Relaxed structures from a DFT study of an adlayer of N(CH3)3 on Al-terminated Al3Ta(110)

They can include metastable forms and reference structures, such as a clean host or a free molecule. Learned potentials proposed many of the starting structures, and made any amorphous part.

A slab (Al66C9H27N3Ta18), relaxed in rev-vdW-DF2 with the first 48 atoms held:
123
Lattice="10.8783 0 0 -2.7196 12.8247 0 0 0 25" pbc="T T F"
Al 1.36 2.138 6
Al 4.079 2.138 6
Al 6.799 2.138 6
Al 9.518 2.138 6
Al -1.36 6.412 6
Al 1.36 6.412 6
Al 4.079 6.412 6
Al 6.799 6.412 6
Al -1.36 10.687 6
Al 1.36 10.687 6
Al 4.079 10.687 6
Al 6.799 10.687 6
Al 0 0 7.36
Ta 2.72 0 7.36
Al 5.439 0 7.36
Ta 8.159 0 7.36
Ta 0 4.275 7.36
Al 2.72 4.275 7.36
Ta 5.439 4.275 7.36
Al 8.159 4.275 7.36
Al 0 8.55 7.36
Ta 2.72 8.55 7.36
Al 5.439 8.55 7.36
Ta 8.159 8.55 7.36
Al 1.36 2.138 8.72
Al 4.079 2.138 8.72
Al 6.799 2.138 8.72
Al 9.518 2.138 8.72
Al -1.36 6.412 8.72
Al 1.36 6.412 8.72
Al 4.079 6.412 8.72
Al 6.799 6.412 8.72
Al -1.36 10.687 8.72
Al 1.36 10.687 8.72
Al 4.079 10.687 8.72
Al 6.799 10.687 8.72
Ta 0 0 10.079
Al 2.72 0 10.079
Ta 5.439 0 10.079
Al 8.159 0 10.079
Al 0 4.275 10.079
Ta 2.72 4.275 10.079
Al 5.439 4.275 10.079
Ta 8.159 4.275 10.079
Ta 0 8.55 10.079
Al 2.72 8.55 10.079
Ta 5.439 8.55 10.079
Al 8.159 8.55 10.079
Al 1.356 2.137 11.388
Al 4.079 2.133 11.416
Al 6.799 2.139 11.395
Al 9.514 2.142 11.447
Al 1.359 6.415 11.419
Al 4.084 6.412 11.385
Al 6.803 6.407 11.446
Al 9.517 6.409 11.396
Al -1.357 10.69 11.389
Al 1.36 10.687 11.439
Al 4.077 10.685 11.391
Al 6.8 10.688 11.415
Ta 8.152 0.011 12.784
Ta 0.001 4.258 12.794
Ta 5.438 4.29 12.794
Ta 8.166 8.542 12.781
Ta 2.726 8.557 12.777
Ta -0.006 12.811 12.786
Al 10.864 0.03 12.991
Al 2.718 4.274 12.975
Al 5.452 8.524 12.992
Al 0.014 8.577 13.01
Al 2.703 12.791 13.022
Al 8.158 4.275 13.076
Al 1.39 2.145 13.987
Al 6.776 2.124 13.993
Al -1.339 6.424 13.997
Al 4.051 6.401 13.981
Al -1.381 10.706 13.983
Al 4.104 10.677 13.987
Al 6.8 10.685 14.048
Al 4.084 2.142 14.052
Al 1.355 6.409 14.057
Al 9.517 2.106 14.2
Al 6.801 6.448 14.197
Al 1.369 10.662 14.195
H 5.825 8.584 16.323
H 7.547 12.722 16.33
H 0.7 1.104 16.435
N 9.616 1.906 16.446
N 6.702 6.663 16.444
N 1.377 10.579 16.433
H 4.663 7.235 16.475
H 8.212 8.135 16.515
H 2.489 8.783 16.504
H 0.043 8.941 16.506
H 2.397 12.426 16.541
H 0.622 12.55 16.518
H 7.965 0.596 16.562
H 0.173 3.45 16.593
H 5.451 4.967 16.599
H 3.463 10.268 16.624
H -0.733 10.551 16.608
H 9.366 3.987 16.702
H 7.191 4.63 16.709
H 8.791 6.464 16.733
C 10.576 0.841 16.805
H 7.56 2.322 16.75
C 5.637 7.617 16.814
C 2.521 9.793 16.938
C 0.134 9.953 16.928
C 1.468 11.973 16.918
C 8.297 1.546 17.004
C 10.065 3.196 17.006
C 6.402 5.333 17.011
C 7.981 7.166 16.981
H 10.613 0.714 17.904
H 5.61 7.754 17.913
H 2.488 9.74 18.043
H 0.145 9.897 18.034
H 1.46 12 18.024
H 8.362 1.45 18.105
H 10.118 3.143 18.11
H 6.347 5.383 18.115
H 7.917 7.276 18.081

A slab (Al66C9H27N3Ta18), relaxed in rev-vdW-DF2 with the first 48 atoms held:
123
Lattice="10.8783 0 0 -2.7196 12.8247 0 0 0 25" pbc="T T F"
Al 1.36 2.138 6
Al 4.079 2.138 6
Al 6.799 2.138 6
Al 9.518 2.138 6
Al -1.36 6.412 6
Al 1.36 6.412 6
Al 4.079 6.412 6
Al 6.799 6.412 6
Al -1.36 10.687 6
Al 1.36 10.687 6
Al 4.079 10.687 6
Al 6.799 10.687 6
Al 0 0 7.36
Ta 2.72 0 7.36
Al 5.439 0 7.36
Ta 8.159 0 7.36
Ta 0 4.275 7.36
Al 2.72 4.275 7.36
Ta 5.439 4.275 7.36
Al 8.159 4.275 7.36
Al 0 8.55 7.36
Ta 2.72 8.55 7.36
Al 5.439 8.55 7.36
Ta 8.159 8.55 7.36
Al 1.36 2.138 8.72
Al 4.079 2.138 8.72
Al 6.799 2.138 8.72
Al 9.518 2.138 8.72
Al -1.36 6.412 8.72
Al 1.36 6.412 8.72
Al 4.079 6.412 8.72
Al 6.799 6.412 8.72
Al -1.36 10.687 8.72
Al 1.36 10.687 8.72
Al 4.079 10.687 8.72
Al 6.799 10.687 8.72
Ta 0 0 10.079
Al 2.72 0 10.079
Ta 5.439 0 10.079
Al 8.159 0 10.079
Al 0 4.275 10.079
Ta 2.72 4.275 10.079
Al 5.439 4.275 10.079
Ta 8.159 4.275 10.079
Ta 0 8.55 10.079
Al 2.72 8.55 10.079
Ta 5.439 8.55 10.079
Al 8.159 8.55 10.079
Al 1.355 2.138 11.386
Al 4.08 2.134 11.419
Al 6.8 2.14 11.396
Al 9.514 2.142 11.446
Al -1.36 6.41 11.395
Al 1.36 6.417 11.416
Al 4.083 6.412 11.388
Al 6.803 6.407 11.446
Al -1.358 10.689 11.391
Al 1.359 10.687 11.439
Al 4.077 10.684 11.389
Al 6.798 10.687 11.415
Ta 8.151 0.008 12.781
Ta 0.001 4.26 12.794
Ta 5.438 4.291 12.794
Ta 8.165 8.539 12.784
Ta 2.725 8.563 12.786
Ta -0.007 12.817 12.777
Al 10.865 0.026 12.992
Al 2.72 4.275 12.975
Al 5.453 8.52 12.991
Al 0.017 8.583 13.024
Al 2.705 12.797 13.008
Al 8.159 4.274 13.076
Al 1.387 2.148 13.982
Al 6.777 2.124 13.995
Al -1.337 6.425 13.993
Al 4.049 6.404 13.986
Al -1.385 10.697 13.986
Al 4.101 10.668 13.983
Al 6.797 10.689 14.048
Al 4.083 2.14 14.057
Al 1.355 6.408 14.053
Al 9.515 2.101 14.197
Al 6.8 6.443 14.199
Al 1.35 10.713 14.194
H 6.012 8.63 16.335
H 7.708 12.765 16.32
N 9.611 1.887 16.445
N 6.705 6.635 16.444
H 4.727 7.397 16.447
N 1.355 10.804 16.433
H 8.062 0.458 16.526
H 0.753 1.252 16.465
H 2.229 8.883 16.516
H 0.14 12.53 16.511
H 2.589 12.521 16.472
H 0.034 3.545 16.598
H 5.301 5.061 16.586
H 8.333 7.974 16.557
H 0.451 8.899 16.568
H -0.745 10.989 16.642
H 3.461 10.962 16.589
H 7.528 2.145 16.738
H 9.186 3.934 16.716
H 6.998 4.56 16.694
H 8.768 6.256 16.743
C 10.648 0.901 16.811
C 5.726 7.68 16.81
C 1.356 9.411 16.927
C 0.17 11.52 16.946
C 2.562 11.51 16.909
C 8.32 1.422 16.987
C 9.953 3.206 17.012
C 6.282 5.335 17.001
C 8.018 7.018 16.999
H 10.677 0.763 17.909
H 5.692 7.805 17.91
H 1.383 9.392 18.033
H 2.556 11.58 18.013
H 8.383 1.315 18.087
H 10.011 3.153 18.117
H 6.229 5.383 18.105
H 7.955 7.111 18.101
H 0.209 11.578 18.051

A slab (Al66C9H27N3Ta18), relaxed in rev-vdW-DF2 with the first 48 atoms held:
123
Lattice="10.8783 0 0 -2.7196 12.8247 0 0 0 25" pbc="T T F"
Al 1.36 2.138 6
Al 4.079 2.138 6
Al 6.799 2.138 6
Al 9.518 2.138 6
Al -1.36 6.412 6
Al 1.36 6.412 6
Al 4.079 6.412 6
Al 6.799 6.412 6
Al -1.36 10.687 6
Al 1.36 10.687 6
Al 4.079 10.687 6
Al 6.799 10.687 6
Al 0 0 7.36
Ta 2.72 0 7.36
Al 5.439 0 7.36
Ta 8.159 0 7.36
Ta 0 4.275 7.36
Al 2.72 4.275 7.36
Ta 5.439 4.275 7.36
Al 8.159 4.275 7.36
Al 0 8.55 7.36
Ta 2.72 8.55 7.36
Al 5.439 8.55 7.36
Ta 8.159 8.55 7.36
Al 1.36 2.138 8.72
Al 4.079 2.138 8.72
Al 6.799 2.138 8.72
Al 9.518 2.138 8.72
Al -1.36 6.412 8.72
Al 1.36 6.412 8.72
Al 4.079 6.412 8.72
Al 6.799 6.412 8.72
Al -1.36 10.687 8.72
Al 1.36 10.687 8.72
Al 4.079 10.687 8.72
Al 6.799 10.687 8.72
Ta 0 0 10.079
Al 2.72 0 10.079
Ta 5.439 0 10.079
Al 8.159 0 10.079
Al 0 4.275 10.079
Ta 2.72 4.275 10.079
Al 5.439 4.275 10.079
Ta 8.159 4.275 10.079
Ta 0 8.55 10.079
Al 2.72 8.55 10.079
Ta 5.439 8.55 10.079
Al 8.159 8.55 10.079
Al 1.359 2.137 11.439
Al 4.077 2.135 11.389
Al 6.798 2.137 11.415
Al 9.52 2.139 11.391
Al 1.36 6.409 11.419
Al 4.08 6.415 11.396
Al 6.795 6.417 11.446
Al 9.514 6.413 11.385
Al -1.359 10.692 11.416
Al 1.364 10.687 11.388
Al 4.084 10.682 11.446
Al 6.798 10.685 11.395
Ta 2.725 0.013 12.786
Ta -0.007 4.267 12.777
Ta 5.432 4.282 12.781
Ta 8.16 8.534 12.793
Ta 2.718 8.566 12.794
Ta 5.446 12.814 12.784
Al 0.016 0.033 13.022
Al 2.705 4.247 13.01
Al 8.146 4.3 12.992
Al 0.001 8.55 12.975
Al 2.734 12.794 12.991
Al 5.439 8.549 13.076
Al 4.101 2.118 13.982
Al 6.797 2.139 14.049
Al 9.493 2.147 13.988
Al -1.332 6.423 13.982
Al 4.058 6.399 13.996
Al 1.33 10.679 13.986
Al 6.821 10.7 13.993
Al 1.364 6.415 14.057
Al -1.365 10.683 14.052
Al 1.351 2.162 14.194
Al 6.796 6.377 14.197
Al 4.08 10.717 14.199
H 5.981 0.067 16.339
H 7.694 4.208 16.317
N 1.346 2.244 16.432
N 6.899 6.164 16.444
N 3.985 10.907 16.443
H 2.076 0.264 16.513
H 0.302 0.41 16.535
H 2.702 3.864 16.509
H 0.259 4.055 16.506
H 5.337 4.748 16.533
H 8.912 5.508 16.457
H 1.995 11.638 16.453
H 3.456 2.243 16.607
H 10.143 2.583 16.621
H 8.218 7.807 16.594
H 2.607 9.311 16.581
H 5.594 12.268 16.555
H 4.818 6.44 16.741
H 6.496 8.216 16.716
H 4.311 8.837 16.687
H 6.054 10.556 16.738
C 7.926 5.167 16.807
C 2.991 11.936 16.814
C 1.237 0.851 16.914
C 2.597 2.852 16.928
C 0.212 3.045 16.937
C 5.604 5.712 16.991
C 7.256 7.479 17.011
C 3.583 9.599 16.996
C 5.293 11.308 16.997
H 7.958 5.029 17.905
H 2.96 12.059 17.913
H 1.243 0.821 18.02
H 2.586 2.905 18.034
H 0.245 3.094 18.043
H 5.669 5.606 18.091
H 7.316 7.425 18.115
H 3.53 9.643 18.101
H 5.231 11.399 18.098

A slab (Al66C12H36N4Ta18), relaxed in rev-vdW-DF2 with the first 48 atoms held:
136
Lattice="10.8783 0 0 -2.7196 12.8247 0 0 0 25" pbc="T T F"
Al 1.36 2.138 6
Al 4.079 2.138 6
Al 6.799 2.138 6
Al 9.518 2.138 6
Al -1.36 6.412 6
Al 1.36 6.412 6
Al 4.079 6.412 6
Al 6.799 6.412 6
Al -1.36 10.687 6
Al 1.36 10.687 6
Al 4.079 10.687 6
Al 6.799 10.687 6
Al 0 0 7.36
Ta 2.72 0 7.36
Al 5.439 0 7.36
Ta 8.159 0 7.36
Ta 0 4.275 7.36
Al 2.72 4.275 7.36
Ta 5.439 4.275 7.36
Al 8.159 4.275 7.36
Al 0 8.55 7.36
Ta 2.72 8.55 7.36
Al 5.439 8.55 7.36
Ta 8.159 8.55 7.36
Al 1.36 2.138 8.72
Al 4.079 2.138 8.72
Al 6.799 2.138 8.72
Al 9.518 2.138 8.72
Al -1.36 6.412 8.72
Al 1.36 6.412 8.72
Al 4.079 6.412 8.72
Al 6.799 6.412 8.72
Al -1.36 10.687 8.72
Al 1.36 10.687 8.72
Al 4.079 10.687 8.72
Al 6.799 10.687 8.72
Ta 0 0 10.079
Al 2.72 0 10.079
Ta 5.439 0 10.079
Al 8.159 0 10.079
Al 0 4.275 10.079
Ta 2.72 4.275 10.079
Al 5.439 4.275 10.079
Ta 8.159 4.275 10.079
Ta 0 8.55 10.079
Al 2.72 8.55 10.079
Ta 5.439 8.55 10.079
Al 8.159 8.55 10.079
Al 1.358 2.133 11.44
Al 4.076 2.134 11.386
Al 6.799 2.136 11.406
Al 9.523 2.138 11.393
Al 1.357 6.411 11.41
Al 4.081 6.414 11.401
Al 9.512 6.417 11.383
Al 1.362 10.69 11.373
Al 4.086 10.682 11.441
Al 6.803 10.681 11.393
Al 6.794 6.418 11.452
Al -1.362 10.693 11.456
Ta 2.728 0.008 12.8
Ta -0.01 4.269 12.768
Ta 5.43 4.276 12.768
Ta 8.154 8.537 12.803
Ta 2.719 8.566 12.787
Ta 5.454 12.814 12.783
Al 2.705 4.259 13.003
Al 8.142 4.293 12.975
Al -0.008 8.568 12.976
Al 2.742 12.804 12.975
Al 0.026 0.017 13.061
Al 5.437 8.537 13.073
Al 1.354 10.695 13.942
Al 4.102 2.118 13.972
Al 6.803 2.134 14.031
Al 9.5 2.154 13.99
Al -1.346 6.409 13.973
Al 1.358 6.425 14.035
Al 4.056 6.403 14.011
Al 6.822 10.688 13.979
Al 1.365 2.179 14.186
Al 6.783 6.346 14.202
Al -1.344 10.665 14.207
Al 4.09 10.714 14.182
H 2.32 12.282 16.145
H -1.325 8.193 16.156
H 0.342 8.78 16.181
H 5.703 4.028 16.258
H 0.028 4.062 16.331
H 8.131 4.236 16.275
H 6.616 0.231 16.379
N 3.948 10.953 16.447
H 0.528 0.488 16.534
N 1.355 2.426 16.451
H 1.742 4.503 16.451
N 6.77 5.833 16.498
H 2.234 9.723 16.494
H 4.693 5.449 16.6
H 8.881 5.817 16.638
H 7.735 9.705 16.623
N -1.133 10.239 16.604
H 5.86 11.81 16.605
H 3.013 1.132 16.673
H 10.225 1.809 16.657
H 3.405 2.865 16.674
C -0.63 8.86 16.688
H 0.733 11.182 16.735
C 3.257 12.228 16.72
C 0.977 3.804 16.82
H 3.753 8.88 16.781
C 5.644 4.953 16.85
C 8.028 5.16 16.865
H 5.724 7.611 16.898
H 5.78 10.047 16.902
C 0.35 1.481 16.969
C 2.678 2.117 17.023
H 7.503 7.738 16.974
C 3.204 9.807 16.997
C 5.274 11.004 17.072
C 6.645 7.104 17.221
C 8.424 10.312 17.223
H 8.066 11.349 17.216
C -0.211 11.146 17.287
H -0.633 12.156 17.307
H -0.531 8.542 17.747
H 3.05 12.335 17.803
H 0.884 3.898 17.92
H 5.667 4.721 17.935
H 8.038 4.914 17.946
H 0.389 1.43 18.076
H 2.639 2.137 18.13
H 3.061 9.919 18.09
H 5.188 11.184 18.163
H 6.61 6.941 18.318
H 8.444 9.941 18.27
H -0.021 10.813 18.328

A slab (Al66C12H36N4Ta18), relaxed in rev-vdW-DF2 with the first 48 atoms held:
136
Lattice="10.8783 0 0 -2.7196 12.8247 0 0 0 25" pbc="T T F"
Al 1.36 2.138 6
Al 4.079 2.138 6
Al 6.799 2.138 6
Al 9.518 2.138 6
Al -1.36 6.412 6
Al 1.36 6.412 6
Al 4.079 6.412 6
Al 6.799 6.412 6
Al -1.36 10.687 6
Al 1.36 10.687 6
Al 4.079 10.687 6
Al 6.799 10.687 6
Al 0 0 7.36
Ta 2.72 0 7.36
Al 5.439 0 7.36
Ta 8.159 0 7.36
Ta 0 4.275 7.36
Al 2.72 4.275 7.36
Ta 5.439 4.275 7.36
Al 8.159 4.275 7.36
Al 0 8.55 7.36
Ta 2.72 8.55 7.36
Al 5.439 8.55 7.36
Ta 8.159 8.55 7.36
Al 1.36 2.138 8.72
Al 4.079 2.138 8.72
Al 6.799 2.138 8.72
Al 9.518 2.138 8.72
Al -1.36 6.412 8.72
Al 1.36 6.412 8.72
Al 4.079 6.412 8.72
Al 6.799 6.412 8.72
Al -1.36 10.687 8.72
Al 1.36 10.687 8.72
Al 4.079 10.687 8.72
Al 6.799 10.687 8.72
Ta 0 0 10.079
Al 2.72 0 10.079
Ta 5.439 0 10.079
Al 8.159 0 10.079
Al 0 4.275 10.079
Ta 2.72 4.275 10.079
Al 5.439 4.275 10.079
Ta 8.159 4.275 10.079
Ta 0 8.55 10.079
Al 2.72 8.55 10.079
Ta 5.439 8.55 10.079
Al 8.159 8.55 10.079
Al 1.359 2.133 11.44
Al 4.076 2.134 11.387
Al 6.799 2.136 11.405
Al 9.523 2.138 11.393
Al 1.357 6.411 11.41
Al 4.081 6.414 11.4
Al 9.512 6.417 11.384
Al 1.362 10.69 11.373
Al 4.086 10.682 11.44
Al 6.803 10.681 11.392
Al 6.794 6.418 11.452
Al -1.362 10.693 11.456
Ta 2.728 0.007 12.8
Ta -0.01 4.269 12.768
Ta 5.43 4.276 12.768
Ta 8.155 8.537 12.804
Ta 2.72 8.566 12.787
Ta 5.455 12.814 12.783
Al 2.705 4.259 13.003
Al 8.142 4.293 12.974
Al -0.007 8.568 12.976
Al 2.743 12.805 12.975
Al 0.027 0.017 13.06
Al 5.438 8.537 13.073
Al 1.357 10.695 13.942
Al 4.101 2.118 13.973
Al 6.802 2.135 14.03
Al 9.5 2.153 13.988
Al -1.346 6.409 13.975
Al 1.358 6.425 14.035
Al 4.056 6.404 14.009
Al 6.824 10.688 13.978
Al 1.364 2.179 14.185
Al 6.783 6.346 14.203
Al -1.342 10.664 14.207
Al 4.093 10.714 14.181
H 8.062 4.176 16.249
H -1.288 8.187 16.154
H 0.373 8.791 16.169
H 2.341 12.286 16.154
H 0.01 4.047 16.331
H 5.624 4.071 16.252
H 6.639 0.23 16.38
N 3.967 10.952 16.444
H 0.533 0.476 16.526
N 1.348 2.421 16.451
H 1.72 4.5 16.457
N 6.769 5.826 16.499
H 2.249 9.729 16.506
H 4.679 5.53 16.623
H 8.879 5.722 16.617
H 7.759 9.68 16.636
N -1.114 10.235 16.602
H 5.88 11.807 16.592
H 3.013 1.137 16.673
H 10.221 1.789 16.652
H 3.394 2.873 16.679
C -0.597 8.861 16.682
H 0.743 11.2 16.718
C 3.28 12.229 16.723
C 0.959 3.795 16.823
C 8.001 5.098 16.848
H 3.768 8.879 16.774
C 5.61 4.99 16.855
H 5.807 7.646 16.921
H 5.802 10.044 16.88
C 0.348 1.467 16.965
C 2.672 2.119 17.025
H 7.591 7.69 16.987
C 3.224 9.807 17
C 5.298 11 17.06
C 6.706 7.094 17.234
C 8.446 10.294 17.231
H 8.079 11.328 17.227
C -0.196 11.15 17.281
H -0.63 12.154 17.311
H -0.487 8.543 17.741
H 3.08 12.334 17.808
H 0.862 3.885 17.923
H 5.636 4.745 17.937
H 8.011 4.842 17.927
H 0.386 1.412 18.071
H 2.63 2.135 18.132
H 3.093 9.917 18.094
H 5.22 11.173 18.152
H 6.671 6.923 18.329
H 8.478 9.923 18.277
H 0.009 10.813 18.318

A slab (Al66C12H36N4Ta18), relaxed in rev-vdW-DF2 with the first 48 atoms held:
136
Lattice="10.8783 0 0 -2.7196 12.8247 0 0 0 25" pbc="T T F"
Al 1.36 2.138 6
Al 4.079 2.138 6
Al 6.799 2.138 6
Al 9.518 2.138 6
Al -1.36 6.412 6
Al 1.36 6.412 6
Al 4.079 6.412 6
Al 6.799 6.412 6
Al -1.36 10.687 6
Al 1.36 10.687 6
Al 4.079 10.687 6
Al 6.799 10.687 6
Al 0 0 7.36
Ta 2.72 0 7.36
Al 5.439 0 7.36
Ta 8.159 0 7.36
Ta 0 4.275 7.36
Al 2.72 4.275 7.36
Ta 5.439 4.275 7.36
Al 8.159 4.275 7.36
Al 0 8.55 7.36
Ta 2.72 8.55 7.36
Al 5.439 8.55 7.36
Ta 8.159 8.55 7.36
Al 1.36 2.138 8.72
Al 4.079 2.138 8.72
Al 6.799 2.138 8.72
Al 9.518 2.138 8.72
Al -1.36 6.412 8.72
Al 1.36 6.412 8.72
Al 4.079 6.412 8.72
Al 6.799 6.412 8.72
Al -1.36 10.687 8.72
Al 1.36 10.687 8.72
Al 4.079 10.687 8.72
Al 6.799 10.687 8.72
Ta 0 0 10.079
Al 2.72 0 10.079
Ta 5.439 0 10.079
Al 8.159 0 10.079
Al 0 4.275 10.079
Ta 2.72 4.275 10.079
Al 5.439 4.275 10.079
Ta 8.159 4.275 10.079
Ta 0 8.55 10.079
Al 2.72 8.55 10.079
Ta 5.439 8.55 10.079
Al 8.159 8.55 10.079
Al 4.074 2.138 11.403
Al 6.799 2.137 11.408
Al 9.522 2.142 11.404
Al 1.361 6.406 11.445
Al 4.076 6.416 11.385
Al 6.793 6.415 11.44
Al 9.517 6.408 11.364
Al -1.358 10.69 11.408
Al 1.365 10.684 11.381
Al 4.084 10.684 11.449
Al 6.796 10.686 11.394
Al 1.362 2.145 11.456
Ta 2.729 0 12.767
Ta -0.008 4.275 12.807
Ta 5.424 4.286 12.787
Ta 8.158 8.535 12.784
Ta 2.724 8.56 12.793
Ta 5.449 12.822 12.77
Al 0.014 0.02 12.984
Al 8.137 4.285 12.977
Al 0.006 8.534 12.967
Al 2.733 12.811 12.989
Al 2.691 4.262 13.08
Al 5.442 8.565 13.062
Al 9.513 6.408 13.921
Al 4.094 2.136 14.012
Al 6.8 2.135 14.039
Al 9.511 2.157 14.015
Al 4.062 6.419 13.963
Al -1.356 10.672 14.03
Al 1.349 10.681 13.969
Al 6.822 10.696 13.996
Al 1.373 2.061 14.226
Al 6.784 6.387 14.182
Al 1.338 6.454 14.185
Al 4.094 10.739 14.192
H 8.586 4.85 16.108
H -2.345 12.428 16.117
H -0.224 8.37 16.231
H 1.483 8.828 16.22
H 0.072 12.72 16.201
H 7.892 0.135 16.293
H 2.749 12.743 16.327
H 7.032 4.054 16.387
N 6.938 6.155 16.446
N 1.135 6.766 16.447
H 8.578 7.491 16.425
N 4.112 11.145 16.48
H 10.191 0.973 16.55
N 1.374 1.408 16.56
H 0.286 4.853 16.611
H 5.054 5.243 16.627
H 3.178 7.14 16.583
H 2.002 11.149 16.635
H 6.184 11.528 16.591
C 7.665 4.894 16.705
H -0.86 6.191 16.689
C 0.75 8.164 16.7
C 0.264 0.472 16.784
H 3.476 1.446 16.752
H 7.037 8.223 16.837
H 5.191 9.378 16.812
C 2.641 0.741 16.887
H 2.719 5.444 16.863
H 5.091 7.005 16.945
H 3.419 9.2 16.865
C 2.855 11.798 16.881
C 5.235 12.018 16.858
C 0.129 5.86 17.009
C 7.652 7.325 16.988
C 5.624 6.06 17.093
C 2.436 6.488 17.057
H 0.21 3.016 17.221
H 1.977 3.321 17.193
C 4.256 9.847 17.151
C 1.197 2.58 17.419
H 0.249 0.128 17.839
H 7.899 4.798 17.784
H 0.697 8.367 17.789
H 2.628 0.385 17.939
H 5.215 12.217 17.948
H 2.852 12.004 17.971
H 0.171 5.86 18.117
H 7.867 7.192 18.067
H 5.735 5.87 18.179
H 2.411 6.671 18.151
H 4.278 9.964 18.253
H 1.259 2.303 18.492

A slab (Al66C12H36N4Ta18), relaxed in rev-vdW-DF2 with the first 48 atoms held:
136
Lattice="10.8783 0 0 -2.7196 12.8247 0 0 0 25" pbc="T T F"
Al 1.36 2.138 6
Al 4.079 2.138 6
Al 6.799 2.138 6
Al 9.518 2.138 6
Al -1.36 6.412 6
Al 1.36 6.412 6
Al 4.079 6.412 6
Al 6.799 6.412 6
Al -1.36 10.687 6
Al 1.36 10.687 6
Al 4.079 10.687 6
Al 6.799 10.687 6
Al 0 0 7.36
Ta 2.72 0 7.36
Al 5.439 0 7.36
Ta 8.159 0 7.36
Ta 0 4.275 7.36
Al 2.72 4.275 7.36
Ta 5.439 4.275 7.36
Al 8.159 4.275 7.36
Al 0 8.55 7.36
Ta 2.72 8.55 7.36
Al 5.439 8.55 7.36
Ta 8.159 8.55 7.36
Al 1.36 2.138 8.72
Al 4.079 2.138 8.72
Al 6.799 2.138 8.72
Al 9.518 2.138 8.72
Al -1.36 6.412 8.72
Al 1.36 6.412 8.72
Al 4.079 6.412 8.72
Al 6.799 6.412 8.72
Al -1.36 10.687 8.72
Al 1.36 10.687 8.72
Al 4.079 10.687 8.72
Al 6.799 10.687 8.72
Ta 0 0 10.079
Al 2.72 0 10.079
Ta 5.439 0 10.079
Al 8.159 0 10.079
Al 0 4.275 10.079
Ta 2.72 4.275 10.079
Al 5.439 4.275 10.079
Ta 8.159 4.275 10.079
Ta 0 8.55 10.079
Al 2.72 8.55 10.079
Ta 5.439 8.55 10.079
Al 8.159 8.55 10.079
Al 1.359 2.133 11.439
Al 4.076 2.134 11.386
Al 6.8 2.138 11.399
Al 9.523 2.139 11.394
Al 1.358 6.411 11.41
Al 4.081 6.415 11.398
Al 6.794 6.419 11.45
Al 9.513 6.417 11.385
Al 1.363 10.69 11.376
Al 4.086 10.682 11.444
Al 6.803 10.681 11.394
Al -1.361 10.693 11.456
Ta 2.729 0.007 12.8
Ta -0.01 4.268 12.772
Ta 5.429 4.279 12.767
Ta 8.156 8.537 12.805
Ta 2.722 8.566 12.79
Ta 5.456 12.816 12.779
Al 2.703 4.255 13.001
Al 8.141 4.295 12.986
Al -0.005 8.569 12.975
Al 2.743 12.807 12.971
Al 0.027 0.018 13.058
Al 5.437 8.54 13.072
Al 1.363 10.699 13.949
Al 4.104 2.121 13.973
Al 6.802 2.135 14.016
Al 9.499 2.155 13.99
Al -1.345 6.407 13.976
Al 1.358 6.425 14.036
Al 4.053 6.398 14.003
Al 6.826 10.689 13.983
Al 1.366 2.171 14.187
Al 6.788 6.359 14.197
Al -1.341 10.663 14.204
Al 4.096 10.729 14.19
H -1.018 8.159 16.083
H 0.567 8.924 16.148
H 2.355 12.366 16.161
H 6.651 0.338 16.325
H 0.088 4.067 16.347
H 4.998 4.723 16.322
N 1.354 2.381 16.448
H 6.543 3.86 16.406
H 0.453 0.47 16.527
H 1.819 4.442 16.457
N 6.696 5.962 16.515
N 3.999 11.064 16.465
H 10.201 1.837 16.647
H 8.607 5.078 16.609
H 7.883 9.402 16.643
H 2.266 9.883 16.626
N -1.066 10.184 16.629
H 5.911 11.934 16.552
H 2.961 1.024 16.65
H 3.419 2.741 16.684
H 4.927 7.082 16.697
C -0.408 8.873 16.654
H 0.655 11.377 16.749
C 3.308 12.343 16.711
C 1.03 3.77 16.828
C 5.981 4.711 16.815
H 6.43 8.033 16.779
H 8.572 6.836 16.919
H 3.78 9.003 16.852
H 5.852 10.181 16.892
C 0.312 1.471 16.961
C 2.663 2.014 17.018
C 8.046 5.89 17.094
C 5.955 7.094 17.089
C 3.263 9.946 17.075
C 5.341 11.137 17.053
C 8.497 10.077 17.256
H 8.02 11.065 17.278
C -0.248 11.169 17.337
H -0.81 12.102 17.448
H -0.274 8.516 17.697
H 3.13 12.487 17.796
H 0.948 3.861 17.929
H 5.86 4.592 17.911
H 0.346 1.419 18.068
H 2.621 2.016 18.125
H 5.282 11.342 18.142
H 7.994 5.702 18.186
H 5.926 7.034 18.196
H 3.176 10.082 18.171
H 8.57 9.684 18.292
H 0.039 10.803 18.344
